Relaxed structures from a DFT study of the reaction Al (adatom) + Ge (top layer) → Al (top layer) + Ge (adatom) (incorporation of an adatom) on clean Si(001)-2×1, with its top layer of Ge

They can include metastable forms and reference structures, such as a clean host or a free molecule. Learned potentials proposed many of the starting structures, and made any amorphous part.

A slab (AlGe16H32Si96, net moment 1 μB), relaxed in r2SCAN+rVV10 with the first 64 atoms held:
145
Lattice="15.3748 0 0 0 15.3748 0 0 0 25" pbc="T T F"
H 1.922 0.789 6
H 5.766 0.789 6
H 9.609 0.789 6
H 13.453 0.789 6
H 1.922 3.055 6
H 5.766 3.055 6
H 9.609 3.055 6
H 13.453 3.055 6
H 1.922 4.633 6
H 5.766 4.633 6
H 9.609 4.633 6
H 13.453 4.633 6
H 1.922 6.899 6
H 5.766 6.899 6
H 9.609 6.899 6
H 13.453 6.899 6
H 1.922 8.476 6
H 5.766 8.476 6
H 9.609 8.476 6
H 13.453 8.476 6
H 1.922 10.742 6
H 5.766 10.742 6
H 9.609 10.742 6
H 13.453 10.742 6
H 1.922 12.32 6
H 5.766 12.32 6
H 9.609 12.32 6
H 13.453 12.32 6
H 1.922 14.586 6
H 5.766 14.586 6
H 9.609 14.586 6
H 13.453 14.586 6
Si 1.922 1.922 6.968
Si 5.766 1.922 6.968
Si 9.609 1.922 6.968
Si 13.453 1.922 6.968
Si 1.922 5.766 6.968
Si 5.766 5.766 6.968
Si 9.609 5.766 6.968
Si 13.453 5.766 6.968
Si 1.922 9.609 6.968
Si 5.766 9.609 6.968
Si 9.609 9.609 6.968
Si 13.453 9.609 6.968
Si 1.922 13.453 6.968
Si 5.766 13.453 6.968
Si 9.609 13.453 6.968
Si 13.453 13.453 6.968
Si 0 1.922 8.327
Si 3.844 1.922 8.327
Si 7.687 1.922 8.327
Si 11.531 1.922 8.327
Si 0 5.766 8.327
Si 3.844 5.766 8.327
Si 7.687 5.766 8.327
Si 11.531 5.766 8.327
Si 0 9.609 8.327
Si 3.844 9.609 8.327
Si 7.687 9.609 8.327
Si 11.531 9.609 8.327
Si 0 13.453 8.327
Si 3.844 13.453 8.327
Si 7.687 13.453 8.327
Si 11.531 13.453 8.327
Si -0.001 0.01 9.668
Si 3.892 0.001 9.682
Si 7.668 0.001 9.682
Si 11.569 0 9.683
Si 3.858 3.844 9.683
Si 7.65 3.841 9.7
Si 11.542 3.84 9.691
Si 15.323 3.843 9.687
Si 3.892 7.687 9.684
Si 7.684 7.686 9.694
Si 11.579 7.688 9.693
Si 15.352 7.692 9.693
Si 3.849 11.528 9.676
Si 7.638 11.527 9.688
Si 11.544 11.531 9.679
Si 15.334 11.526 9.67
Si 1.944 0.003 10.963
Si 1.9 3.848 10.964
Si 9.6 3.828 11.003
Si 1.942 7.691 10.965
Si 9.639 7.682 10.993
Si 1.898 11.528 10.962
Si 9.59 11.492 10.969
Si 9.617 15.344 10.974
Si 5.785 0.001 11.116
Si 13.487 0.033 11.078
Si 5.742 3.849 11.119
Si 13.425 3.858 11.125
Si 5.789 7.683 11.113
Si 13.466 7.713 11.138
Si 5.729 11.521 11.102
Si 13.443 11.517 11.085
Si 1.927 1.925 12.298
Si 9.623 1.873 12.335
Si 1.919 5.769 12.3
Si 9.603 5.755 12.345
Si 1.918 9.612 12.307
Si 9.648 9.599 12.349
Si 9.546 13.412 12.299
Si 1.907 13.453 12.292
Si 13.496 13.472 12.404
Si 5.755 1.926 12.515
Si 13.469 1.929 12.516
Si 5.774 5.769 12.522
Si 13.443 5.78 12.52
Si 5.773 9.603 12.509
Si 13.42 9.645 12.545
Si 5.725 13.44 12.494
Si 11.489 13.516 13.596
Si 3.765 1.793 13.8
Si 11.485 1.857 13.825
Si 0.083 2.067 13.793
Si 7.748 2.063 13.799
Si 0.069 5.655 13.788
Si 7.754 5.69 13.811
Si 3.771 5.9 13.789
Si 11.479 5.984 13.845
Si 3.776 9.48 13.793
Si 0.059 9.754 13.789
Si 7.764 9.763 13.763
Si 7.699 13.243 13.775
Si 0.049 13.334 13.774
Si 3.745 13.575 13.784
Si 11.446 9.581 13.889
Ge 0.918 0.003 14.593
Ge 2.909 3.852 14.603
Ge 10.588 3.933 14.637
Ge 0.925 7.707 14.603
Ge 2.894 11.523 14.603
Ge 8.486 15.326 14.591
Al 8.901 7.716 14.687
Ge 10.674 11.585 15.069
Ge 10.896 15.311 15.221
Ge 0.525 3.862 15.405
Ge 8.21 3.87 15.431
Ge 3.311 7.69 15.406
Ge 0.498 11.551 15.4
Ge 3.302 15.366 15.405
Ge 11.259 7.756 15.521
Ge 8.149 11.506 15.458
Ge 12.269 13.251 15.947

A slab (AlGe16H32Si96, net moment 1 μB), relaxed in r2SCAN+rVV10 with the first 64 atoms held:
145
Lattice="15.3748 0 0 0 15.3748 0 0 0 25" pbc="T T F"
H 1.922 0.789 6
H 5.766 0.789 6
H 9.609 0.789 6
H 13.453 0.789 6
H 1.922 3.055 6
H 5.766 3.055 6
H 9.609 3.055 6
H 13.453 3.055 6
H 1.922 4.633 6
H 5.766 4.633 6
H 9.609 4.633 6
H 13.453 4.633 6
H 1.922 6.899 6
H 5.766 6.899 6
H 9.609 6.899 6
H 13.453 6.899 6
H 1.922 8.476 6
H 5.766 8.476 6
H 9.609 8.476 6
H 13.453 8.476 6
H 1.922 10.742 6
H 5.766 10.742 6
H 9.609 10.742 6
H 13.453 10.742 6
H 1.922 12.32 6
H 5.766 12.32 6
H 9.609 12.32 6
H 13.453 12.32 6
H 1.922 14.586 6
H 5.766 14.586 6
H 9.609 14.586 6
H 13.453 14.586 6
Si 1.922 1.922 6.968
Si 5.766 1.922 6.968
Si 9.609 1.922 6.968
Si 13.453 1.922 6.968
Si 1.922 5.766 6.968
Si 5.766 5.766 6.968
Si 9.609 5.766 6.968
Si 13.453 5.766 6.968
Si 1.922 9.609 6.968
Si 5.766 9.609 6.968
Si 9.609 9.609 6.968
Si 13.453 9.609 6.968
Si 1.922 13.453 6.968
Si 5.766 13.453 6.968
Si 9.609 13.453 6.968
Si 13.453 13.453 6.968
Si 0 1.922 8.327
Si 3.844 1.922 8.327
Si 7.687 1.922 8.327
Si 11.531 1.922 8.327
Si 0 5.766 8.327
Si 3.844 5.766 8.327
Si 7.687 5.766 8.327
Si 11.531 5.766 8.327
Si 0 9.609 8.327
Si 3.844 9.609 8.327
Si 7.687 9.609 8.327
Si 11.531 9.609 8.327
Si 0 13.453 8.327
Si 3.844 13.453 8.327
Si 7.687 13.453 8.327
Si 11.531 13.453 8.327
Si 3.861 0.003 9.689
Si 7.639 0.001 9.689
Si 11.538 0 9.688
Si 15.324 -0.001 9.683
Si 3.882 3.834 9.667
Si 7.685 3.849 9.692
Si 11.575 3.845 9.69
Si 15.365 3.84 9.677
Si 3.857 7.691 9.676
Si 7.653 7.686 9.69
Si 11.548 7.691 9.683
Si 15.329 7.688 9.679
Si 3.888 11.535 9.677
Si 7.676 11.528 9.688
Si 11.57 11.526 9.693
Si 15.361 11.533 9.678
Si 1.898 0.002 10.965
Si 9.584 0.015 10.981
Si 1.944 3.839 10.961
Si 9.638 3.858 11.001
Si 1.903 7.687 10.96
Si 9.604 7.685 10.984
Si 1.941 11.535 10.96
Si 9.624 11.515 10.995
Si 5.746 0.012 11.13
Si 5.769 3.815 11.082
Si 13.485 3.828 11.103
Si 5.742 7.698 11.1
Si 13.437 7.688 11.109
Si 5.78 11.547 11.104
Si 13.479 11.539 11.109
Si 13.428 15.372 11.114
Si 1.919 1.923 12.305
Si 9.576 1.932 12.331
Si 1.932 5.763 12.292
Si 1.915 9.611 12.292
Si 1.919 13.454 12.299
Si 9.604 13.455 12.309
Si 5.707 5.742 12.428
Si 9.665 5.797 12.355
Si 9.591 9.58 12.353
Si 5.777 1.932 12.537
Si 13.445 1.914 12.51
Si 13.49 5.751 12.478
Si 5.73 9.63 12.488
Si 13.472 9.619 12.493
Si 5.761 13.459 12.515
Si 13.448 13.454 12.514
Si 7.703 5.67 13.63
Si 0.064 1.789 13.792
Si 7.768 1.834 13.838
Si 11.45 2.043 13.789
Si 3.772 2.058 13.795
Si 3.777 5.63 13.787
Si 11.553 5.58 13.811
Si 0.089 5.883 13.778
Si 0.076 9.478 13.788
Si 7.679 9.583 13.814
Si 11.498 9.734 13.787
Si 3.757 9.751 13.785
Si 3.765 13.331 13.791
Si 11.455 13.331 13.798
Si 0.069 13.579 13.79
Si 7.749 13.618 13.802
Ge 2.906 0.009 14.602
Ge 10.575 0.003 14.609
Ge 0.938 3.833 14.604
Ge 10.846 7.648 14.643
Ge 2.921 7.687 14.587
Ge 0.932 11.53 14.601
Ge 8.634 11.591 14.607
Ge 8.504 3.814 14.97
Al 8.379 7.612 15.048
Ge 8.198 0.015 15.417
Ge 3.328 3.849 15.411
Ge 11.053 3.818 15.43
Ge 0.535 7.677 15.393
Ge 3.314 11.538 15.407
Ge 11.018 11.528 15.402
Ge 0.523 15.372 15.403
Ge 7.323 5.621 16.166
